Relaxed structures: C2/m TaSb2(20-1) on R-3m CaGa2As2(10-14)

4 cells of TaSb2(20-1) on 3 of CaGa2As2(10-14), with [1-32] along [20-2-1]; the film is strained by +4.6% and +1.8% in the plane and −1.5% along its normal. The learned potential PET-MAD placed the film on the substrate, for up to three pairs of terminations. DFT then relaxed up to 6 Å on each side of the interface, with the rest of the substrate held and the rest of the film rigid, and the same atoms of each slab alone.

The interface (48 As, 24 Ca, 48 Ga, 48 Sb and 24 Ta atoms), relaxed in r2SCAN+rVV10:
192
Lattice="0 9.4823 0 -11.9283 0 0 0 0 50.4" pbc="T T F"
Ga -9.941 3.596 6.714
Ga -5.965 3.596 6.714
Ga -1.989 3.596 6.714
As -7.953 5.048 6.697
As -3.977 5.048 6.697
As -0.001 5.048 6.697
As -7.954 9.4 6.815
As -3.978 9.4 6.815
As -0.002 9.4 6.815
Ca -9.944 7.285 6.855
Ca -5.968 7.285 6.855
Ca -1.992 7.285 6.855
Ga -9.941 1.243 7.381
Ga -5.965 1.243 7.381
Ga -1.989 1.243 7.381
Ga -11.926 5.274 9.272
Ga -7.949 5.274 9.272
Ga -3.973 5.274 9.272
As -9.938 6.713 9.768
As -5.962 6.713 9.768
As -1.986 6.713 9.768
Ca -7.952 8.961 9.806
Ca -3.976 8.961 9.806
Ca 0 8.961 9.806
As -9.939 1.693 9.918
As -5.963 1.693 9.918
As -1.987 1.693 9.918
Ga -7.951 3.135 10.429
Ga -3.975 3.135 10.429
Ga 0.001 3.135 10.429
Ga -9.94 6.947 12.26
Ga -5.964 6.947 12.26
Ga -1.988 6.947 12.26
Ca -9.94 1.146 12.847
Ca -5.964 1.146 12.847
Ca -1.988 1.146 12.847
As -7.952 8.395 12.771
As -3.976 8.395 12.771
As 0 8.395 12.771
As -7.952 3.379 12.923
As -3.976 3.379 12.923
As 0 3.379 12.923
Ga -9.94 4.827 13.434
Ga -5.964 4.827 13.434
Ga -1.988 4.827 13.434
Ga -7.952 8.614 15.273
Ga -3.976 8.614 15.273
Ga 0 8.614 15.273
As -9.94 0.58 15.784
As -5.964 0.58 15.784
As -1.988 0.58 15.784
Ca -7.952 2.813 15.86
Ca -3.976 2.813 15.86
Ca 0 2.813 15.86
As -9.94 5.047 15.936
As -5.964 5.047 15.936
As -1.988 5.047 15.936
Ga -7.952 6.494 16.446
Ga -3.976 6.494 16.446
Ga 0 6.494 16.446
Ga -9.94 0.799 18.286
Ga -5.964 0.799 18.286
Ga -1.988 0.799 18.286
As -7.952 2.247 18.797
As -3.976 2.247 18.797
As 0 2.247 18.797
Ca -9.94 4.481 18.873
Ca -5.964 4.481 18.873
Ca -1.988 4.481 18.873
As -7.952 6.714 18.948
As -3.976 6.714 18.948
As 0 6.714 18.948
Ga -9.94 8.162 19.459
Ga -5.964 8.162 19.459
Ga -1.988 8.162 19.459
Ga -7.952 2.467 21.299
Ga -3.976 2.467 21.299
Ga 0 2.467 21.299
As -9.94 3.914 21.809
As -5.964 3.914 21.809
As -1.988 3.914 21.809
Ca -7.952 6.148 21.885
Ca -3.976 6.148 21.885
Ca 0 6.148 21.885
As -9.94 8.381 21.961
As -5.964 8.381 21.961
As -1.988 8.381 21.961
Ga -7.952 0.346 22.472
Ga -3.976 0.346 22.472
Ga 0 0.346 22.472
Ga -9.942 4.185 24.3
Ga -5.969 4.176 24.314
Ga -1.993 4.172 24.316
As -7.948 5.624 24.824
As -3.997 5.641 24.772
As -0.01 0.581 24.948
As -11.925 5.583 24.867
Ca -5.973 7.848 24.914
Ca -1.974 7.856 24.946
As -7.947 0.589 24.954
As -4.008 0.581 24.961
Ca -9.966 7.829 25.019
Ga -9.96 2.014 25.373
Ga -2.012 2.005 25.424
Ga -5.97 2.043 25.502
Ga -3.931 6.004 27.282
Ga -7.994 5.893 27.351
Ga -0.005 5.903 27.441
As -9.994 2.239 27.782
As -1.983 7.355 27.838
As -2.018 2.248 27.861
Ca -7.999 0.113 27.967
As -5.966 2.368 28.009
As -9.909 7.273 28.031
As -5.983 7.315 27.994
Ca -3.965 0.083 28.057
Ga -3.899 3.783 28.23
Ga -0.013 3.615 28.39
Ga -8.079 3.669 28.359
Ca -0.008 9.466 28.421
Sb -9.249 0.257 30.849
Sb -3.289 4.815 30.802
Sb -6.27 7.119 30.815
Sb -0.216 2.624 30.906
Sb -8.619 4.085 30.989
Sb -11.728 6.556 31.007
Sb -2.637 8.851 30.992
Sb -5.651 1.641 31.071
Ta -9.003 6.95 31.766
Ta -2.918 2.145 31.924
Ta -5.909 4.446 31.908
Ta -11.89 9.325 31.922
Ta -4.18 6.784 32.821
Ta -10.124 2.142 32.898
Ta -1.224 4.473 32.882
Ta -7.156 9.145 32.861
Sb -4.372 0.189 33.416
Sb -10.387 5.038 33.419
Sb -1.419 7.338 33.435
Sb -7.38 2.561 33.472
Sb -6.93 6.357 33.829
Sb -0.936 1.677 33.91
Sb -3.92 4 33.903
Sb -9.88 8.777 33.881
Sb -10.244 1.919 35.832
Sb -1.298 4.289 35.832
Sb -4.28 6.66 35.832
Sb -7.262 9.031 35.832
Sb -3.837 0.978 36.157
Sb -6.82 3.348 36.157
Sb -9.802 5.719 36.157
Sb -0.855 8.089 36.157
Ta -1.072 1.457 36.783
Ta -4.054 3.827 36.783
Ta -7.036 6.198 36.783
Ta -10.018 8.569 36.783
Ta -8.227 1.431 37.884
Ta -11.209 3.802 37.884
Ta -2.263 6.173 37.884
Ta -5.245 8.543 37.884
Sb -5.465 1.918 38.512
Sb -8.447 4.288 38.512
Sb -11.429 6.659 38.512
Sb -2.483 9.029 38.512
Sb -10.987 0.973 38.837
Sb -2.041 3.343 38.837
Sb -5.023 5.714 38.837
Sb -8.005 8.084 38.837
Sb -8.352 1.262 40.771
Sb -11.334 3.633 40.771
Sb -2.388 6.003 40.771
Sb -5.37 8.374 40.771
Sb -1.935 0.318 41.203
Sb -4.917 2.689 41.203
Sb -7.899 5.059 41.203
Sb -10.881 7.43 41.203
Ta -11.091 0.805 41.75
Ta -2.145 3.175 41.75
Ta -5.127 5.546 41.75
Ta -8.109 7.917 41.75
Ta -6.351 0.763 42.755
Ta -9.334 3.134 42.755
Ta -0.387 5.504 42.755
Ta -3.369 7.875 42.755
Sb -3.592 1.243 43.589
Sb -6.574 3.614 43.589
Sb -9.557 5.984 43.589
Sb -0.61 8.355 43.589
Sb -9.024 0.39 43.812
Sb -0.078 2.761 43.812
Sb -3.06 5.132 43.812
Sb -6.042 7.502 43.812

The strained slab of C2/m TaSb2(20-1) alone (48 Sb and 24 Ta atoms), relaxed in r2SCAN+rVV10:
72
Lattice="0 9.4823 0 -11.9283 0 0 0 0 26.88" pbc="T T F"
Sb -9.244 0.176 6.929
Sb -0.298 2.547 6.929
Sb -3.28 4.917 6.929
Sb -6.262 7.288 6.929
Sb -5.695 1.697 7.109
Sb -8.677 4.067 7.109
Sb -11.659 6.438 7.109
Sb -2.713 8.809 7.109
Ta -2.958 2.21 7.993
Ta -5.94 4.581 7.993
Ta -8.922 6.952 7.993
Ta -11.904 9.322 7.993
Ta -10.181 2.074 8.996
Ta -1.234 4.444 8.996
Ta -4.217 6.815 8.996
Ta -7.199 9.185 8.996
Sb -4.427 0.245 9.482
Sb -7.409 2.616 9.482
Sb -10.391 4.986 9.482
Sb -1.445 7.357 9.482
Sb -0.972 1.666 9.994
Sb -3.954 4.036 9.994
Sb -6.936 6.407 9.994
Sb -9.919 8.777 9.994
Sb -10.275 1.944 11.94
Sb -1.329 4.314 11.94
Sb -4.311 6.685 11.94
Sb -7.293 9.056 11.94
Sb -3.869 1.003 12.265
Sb -6.851 3.373 12.265
Sb -9.833 5.744 12.265
Sb -0.886 8.114 12.265
Ta -1.103 1.482 12.891
Ta -4.085 3.853 12.891
Ta -7.067 6.223 12.891
Ta -10.049 8.594 12.891
Ta -8.258 1.457 13.992
Ta -11.241 3.827 13.992
Ta -2.294 6.198 13.992
Ta -5.276 8.568 13.992
Sb -5.496 1.943 14.62
Sb -8.478 4.313 14.62
Sb -11.46 6.684 14.62
Sb -2.514 9.054 14.62
Sb -11.018 0.998 14.944
Sb -2.072 3.368 14.944
Sb -5.054 5.739 14.944
Sb -8.036 8.11 14.944
Sb -8.383 1.287 16.879
Sb -11.365 3.658 16.879
Sb -2.419 6.029 16.879
Sb -5.401 8.399 16.879
Sb -1.966 0.343 17.31
Sb -4.948 2.714 17.31
Sb -7.93 5.085 17.31
Sb -10.912 7.455 17.31
Ta -11.122 0.83 17.858
Ta -2.176 3.201 17.858
Ta -5.158 5.571 17.858
Ta -8.14 7.942 17.858
Ta -6.383 0.788 18.863
Ta -9.365 3.159 18.863
Ta -0.418 5.529 18.863
Ta -3.401 7.9 18.863
Sb -3.623 1.268 19.697
Sb -6.606 3.639 19.697
Sb -9.588 6.009 19.697
Sb -0.641 8.38 19.697
Sb -9.055 0.415 19.92
Sb -0.109 2.786 19.92
Sb -3.091 5.157 19.92
Sb -6.073 7.527 19.92
